Relaxed crystal structures

Mo12NiSi3 (Fm-3), relaxed in r2SCAN:
{"group": "Fm-3", "cell": {"a": 9.755}, "sites": [["Ni", "4a", 0, 0, 0], ["Si", "4b", 0.5, 0.5, 0.5], ["Si", "8c", 0.25, 0.25, 0.25], ["Mo", "48h", 0, 0.2491, 0.1253]]}
